Relaxed structures: amorphous Al67Ba33 oxide

A learned potential made each cell by melting and quenching, and DFT then relaxed it at 0 K.

A cell of the glass, with its volume free (Al28Ba14O56), relaxed in r2SCAN+rVV10:
98
Lattice="11.4922 0 0 0 11.4922 0 0 0 11.4922" pbc="T T T"
O 6.638 3.323 0.081
Al 8.694 6.341 0.128
O 3.985 10.025 0.089
O 8.217 10.029 0.066
Ba 0.384 6.769 0.18
O 2.226 4.846 0.312
O 9.63 7.7 0.7
Al 6.974 4.742 1.02
Ba 7.58 1.151 1.113
O 10.291 1.852 1.223
Al 9.216 9.293 1.317
O 8.694 5.106 1.374
O 1.716 8.684 1.36
Al 11.467 0.412 1.606
Al 4.658 10.439 1.621
O 5.946 9.242 1.712
O 4.962 0.623 1.791
O 10.342 10.556 1.798
Al 1.925 4.493 2.017
Ba 4.299 7.065 2.23
O 5.832 4.931 2.315
O 3.322 3.395 2.445
O 0.215 4.096 2.411
O 1.389 11.304 2.426
Al 10.411 2.912 2.637
O 2.116 6.013 2.846
Al 1.773 9.647 2.815
O 8.572 8.703 2.914
Al 6.966 9.361 3.117
O 3.61 9.822 3.094
Al 4.912 3.765 3.204
O 8.862 3.312 3.405
Ba 9.792 6.111 3.436
O 7.369 11.057 3.384
O 11.099 1.583 3.61
Ba 3.114 1.085 3.727
O 6.057 2.383 3.716
O 1.017 9.182 4.335
Al 6.451 0.668 4.379
O 5.901 8.644 4.355
Ba 9.971 10.731 4.366
Al 7.641 2.943 4.587
O 4.454 4.541 4.691
Al 4.496 9.667 4.694
O 5.122 11.267 5.061
Al 0.035 2.256 5.195
Ba 1.907 5.156 5.17
O 1.751 2.589 5.279
O 7.789 1.333 5.352
O 10.751 3.79 5.537
O 6.957 3.99 5.812
O 9.156 6.201 5.918
Al 1.673 8.825 5.949
O 3.416 9.117 5.919
Ba 6.415 6.688 6.027
Al 5.219 3.789 6.078
O 11.088 0.904 6.258
O 4.518 2.252 6.499
O 1.369 7.21 6.555
Al 2.755 2.232 6.71
Al 9.941 4.832 6.657
O 2.434 0.522 6.789
O 0.686 9.78 7.139
Al 0.828 0.063 7.175
O 4.796 4.977 7.316
Ba 8.933 1.402 7.749
O 2.353 3.525 7.749
O 11.145 5.454 7.937
Ba 4.751 11.355 7.866
O 9.104 3.982 7.992
Al 0.959 6.664 8.144
Ba 9.254 7.732 8.129
Al 3.45 4.658 8.375
O 6.863 7.251 8.404
O 0.463 0.149 8.866
O 2.315 5.932 8.996
Al 0.241 9.668 9.006
O 7.283 10.933 9.004
Al 10.256 4.532 9.237
Ba 6.781 4.804 9.211
O 0.275 7.869 9.18
O 9.989 9.898 9.219
O 3.228 0.84 9.735
O 4.264 4.626 9.951
Al 8.711 10.776 10.035
Al 1.695 0.195 10.133
O 10.956 3.282 10.137
O 9.487 5.816 10.152
O 1.602 9.873 10.225
O 9.292 0.929 10.354
Ba 6.103 8.664 10.474
Al 3.106 5.752 10.609
Al 10.681 1.811 10.952
O 3.345 7.402 11.094
O 0.657 0.847 11.443
Al 2.626 9.014 11.378
Ba 4.06 2.435 11.473
O 6.923 6.278 11.473

A cell of the glass, with its volume free (Al28Ba14O56), relaxed in r2SCAN+rVV10:
98
Lattice="11.5148 0 0 0 11.5148 0 0 0 11.5148" pbc="T T T"
O 10.526 1.344 0.005
O 3.345 6.543 0.03
O 10.108 10.187 0.038
Al 11.424 11.325 0.295
O 2.424 3.002 0.508
O 7.623 1.085 0.634
Ba 7.585 6.005 0.714
Al 9.366 8.774 0.725
Ba 11.429 4.213 0.75
O 4.65 8.906 0.826
Al 6.222 9.78 0.864
O 7.617 8.781 0.992
Al 9.179 1.683 1.089
O 1.245 7.633 1.298
O 8.99 3.439 1.411
Ba 3.197 11.315 1.433
O 0.63 11.34 1.891
Ba 5.769 2.492 2
O 5.798 10.865 2.184
Al 2.275 3.007 2.271
O 10.134 8.525 2.27
Al 0.041 7.574 2.53
O 0.643 2.514 2.645
O 9.669 1.107 2.745
O 10.916 5.945 2.704
Ba 3.397 7.197 2.708
O 2.436 4.703 2.802
O 7.305 5.074 2.928
Al 11.465 0.972 3.04
O 3.466 1.956 3.071
Al 8.547 3.833 3.084
O 7.533 2.583 3.862
Al 6.09 10.849 3.912
O 0.98 8.029 3.98
Al 8.644 1.287 4.209
O 9.852 3.87 4.245
Al 10.675 5.386 4.319
O 7.714 11.335 4.364
Ba 9.64 9.587 4.454
O 11.369 0.245 4.637
Al 2.284 4.745 4.553
O 4.935 0.43 4.671
O 5.934 9.352 4.814
Al 3.731 1.797 4.868
O 3.71 5.718 4.975
O 2.204 3.128 5.139
O 0.78 5.574 5.182
Ba 6.474 4.981 5.272
O 9.618 6.155 5.502
Al 1.036 7.334 5.583
O 4.798 2.979 5.777
O 9.191 1.483 5.886
Al 10.744 0.694 6.198
O 2.831 0.965 6.22
Ba 3.498 10.11 6.337
Al 6.517 8.794 6.361
Al 3.92 6.561 6.529
O 2.506 7.591 6.478
O 11.191 8.112 6.484
Al 1.74 2.282 6.606
O 5.469 7.399 6.591
O 8.176 8.244 6.641
Ba 6.588 1.18 6.678
Al 9.62 7.255 6.836
Ba 9.892 3.844 7.042
O 0.134 1.888 7.089
O 10.371 10.752 7.098
Al 4.134 3.58 7.316
O 7.422 3.892 7.681
O 4.347 5.292 7.675
Al 11.396 9.459 7.664
O 6.147 9.998 7.676
O 2.488 3.238 7.877
O 1.47 10.026 7.963
O 9.661 6.367 8.367
O 5.025 2.728 8.565
Ba 6.888 6.411 8.635
Al 6.647 3.197 9.114
O 10.686 8.794 9.083
Al 5.419 9.844 9.276
O 3.8 10.538 9.268
O 7.249 1.544 9.437
Ba 9.085 11.015 9.437
Al 2.108 9.999 9.561
Ba 2.858 1.467 9.735
Al 10.502 7.181 9.737
O 5.289 8.137 9.744
O 0.443 6.318 10.318
Ba 3.829 4.441 10.374
O 6.458 4.433 10.375
O 2.429 8.502 10.366
O 6.35 10.569 10.66
O 1.306 11.079 10.703
Al 6.464 0.859 10.873
Al 4.06 8.048 10.951
Al 1.64 7.176 11.218
O 9.477 7.341 11.155
O 4.889 1.397 11.348

A cell of the glass, with its volume free (Al28Ba14O56), relaxed in r2SCAN+rVV10:
98
Lattice="11.5238 0 0 0 11.5238 0 0 0 11.5238" pbc="T T T"
O 4.882 2.215 0.278
O 9.829 2.477 0.293
Ba 10.57 11.288 0.422
Al 1.716 8.61 1.276
O 7.313 1.607 1.439
O 0.929 7.043 1.391
O 6.353 9.288 1.372
Ba 5.241 6.51 1.599
O 2.303 0.948 1.844
Al 8.858 2.285 1.806
Ba 9.862 7.087 1.848
Ba 4.886 0.058 1.888
O 3.341 8.601 1.888
O 0.808 9.955 1.965
Ba 3.134 3.298 2.2
O 0.695 4.516 2.44
O 9.824 1.08 2.64
O 8.729 3.797 2.778
Al 1.663 11.242 2.839
Al 1.381 6.095 2.856
O 3.116 5.843 2.976
Al 6.742 9.072 3.028
O 5.646 3.984 3.136
O 8.25 8.247 3.47
Al 3.683 8.814 3.587
Al 7.321 4.201 3.742
O 5.345 8.197 3.68
O 3.146 10.55 3.776
O 6.773 10.534 3.934
O 0.623 0.313 4.146
Ba 11.093 2.864 4.056
O 0.44 6.979 4.085
O 4.715 1.219 4.209
Al 5.268 2.832 4.496
O 7.258 5.814 4.452
Ba 9.425 10.954 4.509
O 2.882 8.093 4.913
O 7.001 2.877 4.95
Al 7.936 7.341 4.973
Al 3.929 11.485 5.116
Ba 4.387 6.005 5.156
O 3.997 3.597 5.358
Al 1.227 7.906 5.352
Al 6.489 10.247 5.649
Al 1.102 11.329 5.706
O 0.678 9.574 5.924
O 9.381 1.869 6.13
O 9.192 7.117 6.148
O 7.154 8.597 6.11
O 2.631 0.427 6.19
Al 7.631 1.864 6.239
O 4.845 10.421 6.155
O 7.385 0.102 6.263
O 1.265 6.912 6.778
O 0.189 3.083 6.871
O 11.497 0.231 7.029
Ba 2.682 2.909 7.327
Ba 10.754 5.459 7.265
O 9.633 9.735 7.269
Al 10.647 1.804 7.358
Al 11.298 10.006 7.449
Al 8.723 8.256 7.453
O 6.879 2.448 7.681
O 3.195 5.434 8.273
Al 2.143 6.843 8.252
Ba 5.742 7.409 8.312
Ba 3.314 10.705 8.486
O 3.266 8.108 8.723
O 9.429 7.14 8.818
O 7.682 8.791 8.849
Ba 7.952 11.45 8.77
O 7.167 5.225 8.889
O 0.633 9.601 8.86
O 9.968 1.73 9.004
Al 6.595 3.566 8.951
O 3.172 1.411 9.388
O 4.915 3.72 9.497
O 0.923 6.703 9.52
Al 8.583 5.83 9.734
O 9.716 4.496 9.825
Al 3.744 5.033 9.884
Al 0.556 8.345 10.073
Al 9.293 2.834 10.204
O 7.475 2.669 10.273
Al 8.918 8.346 10.278
O 5.124 9.08 10.449
Al 3.852 2.53 10.453
Al 3.632 8.154 10.474
O 4.135 6.48 10.773
O 6.263 0.043 10.859
O 2.782 3.919 10.877
O 10.605 8.52 10.99
O 8.301 6.847 11.147
O 2.05 8.77 11.053
O 8.328 9.833 11.077
Al 6.55 9.852 11.253
Ba 0.404 4.771 11.377
Al 6.528 1.687 11.452

A cell of the glass, with its volume free (Al28Ba14O56), relaxed in r2SCAN+rVV10:
98
Lattice="11.5743 0 0 0 11.5743 0 0 0 11.5743" pbc="T T T"
O 3.637 3.255 0.085
O 4.146 10.734 0.059
Al 7.867 9.869 0.261
Ba 2.26 8.638 0.4
O 2.051 5.634 0.537
Al 8.105 6.909 0.496
O 9.01 11.109 0.595
Ba 10.13 2.899 0.73
O 9.456 5.82 0.705
O 1.664 1.449 0.93
O 4.753 7.561 0.994
Ba 5.886 0.498 1.327
Al 0.717 0.012 1.38
Al 2.786 2.598 1.507
O 6.748 9.685 1.57
Ba 5.03 5.014 1.677
O 10.926 0.875 2.021
O 0.325 7.017 2.033
Al 10.469 5.987 2.126
O 7.179 6.96 2.093
Al 5.894 8.298 2.128
Al 9.366 0.167 2.189
O 8.276 1.581 2.203
Al 1.366 5.462 2.185
O 11.409 4.503 2.283
O 2.504 4.051 2.547
O 1.245 10.308 2.495
O 3.939 1.764 2.559
O 7.335 4.192 2.691
Al 7.826 5.776 3.316
Al 7.638 2.624 3.427
O 9.494 6.231 3.528
O 9.356 10.68 3.543
O 5.123 8.767 3.631
Ba 11.201 8.797 3.912
Ba 3.103 10.882 3.915
O 6.2 1.686 3.995
Al 4.575 2.382 4.052
O 1.795 5.849 4.178
O 4.437 4.088 4.382
Al 2.674 4.302 4.363
O 7.016 6.1 4.804
O 8.566 2.878 4.851
O 1.914 2.881 4.992
Ba 10.95 3.78 4.966
O 7.742 9.183 5.007
Al 5.95 9.245 5.084
Al 8.867 10.634 5.207
O 4.114 1.355 5.396
Al 7.545 7.51 5.649
Al 5.921 0.767 5.659
O 5.285 10.704 5.666
O 7.81 0.335 5.834
Al 1.477 6.336 5.927
O 1.572 0.274 6.078
O 10.398 10.53 6.104
Al 2.534 1.732 6.164
O 11.344 6.05 6.189
Al 8.062 2.057 6.299
O 5.96 7.993 6.402
O 1.674 7.962 6.54
Ba 5.503 4.992 6.644
O 2.544 5.108 6.643
O 6.34 2.152 6.719
O 8.784 7.346 6.743
Al 0.192 11.232 7.01
O 9.176 2.742 7.433
Al 10.191 6.611 7.363
O 0.322 3.364 7.484
Ba 3.809 9.233 7.604
O 2.985 2.484 7.706
Al 1.93 3.918 7.859
O 0.987 10.133 8.14
Al 0.923 8.391 8.152
O 11.156 0.757 8.291
Al 10.709 2.422 8.313
O 10.846 7.859 8.422
O 9.538 5.511 8.545
Al 8.71 3.999 8.737
O 6.998 4.078 8.718
Ba 7.623 7.996 8.946
O 4.548 11.247 8.965
Ba 5.312 2.243 9.071
O 1.902 4.373 9.543
O 1.763 7.856 9.567
O 9.946 3.125 9.771
O 5.046 8.508 9.825
Ba 10.396 10.34 9.93
Ba 2.232 0.589 9.983
Ba 11.512 6.024 10.319
Al 5.159 10.253 10.284
O 4.348 5.652 10.471
O 6.915 10.452 10.469
Al 2.951 4.739 10.873
O 6.843 6.57 10.942
Al 5.168 7.101 10.88
O 8.753 8.415 11.404
O 0.652 10.759 11.394
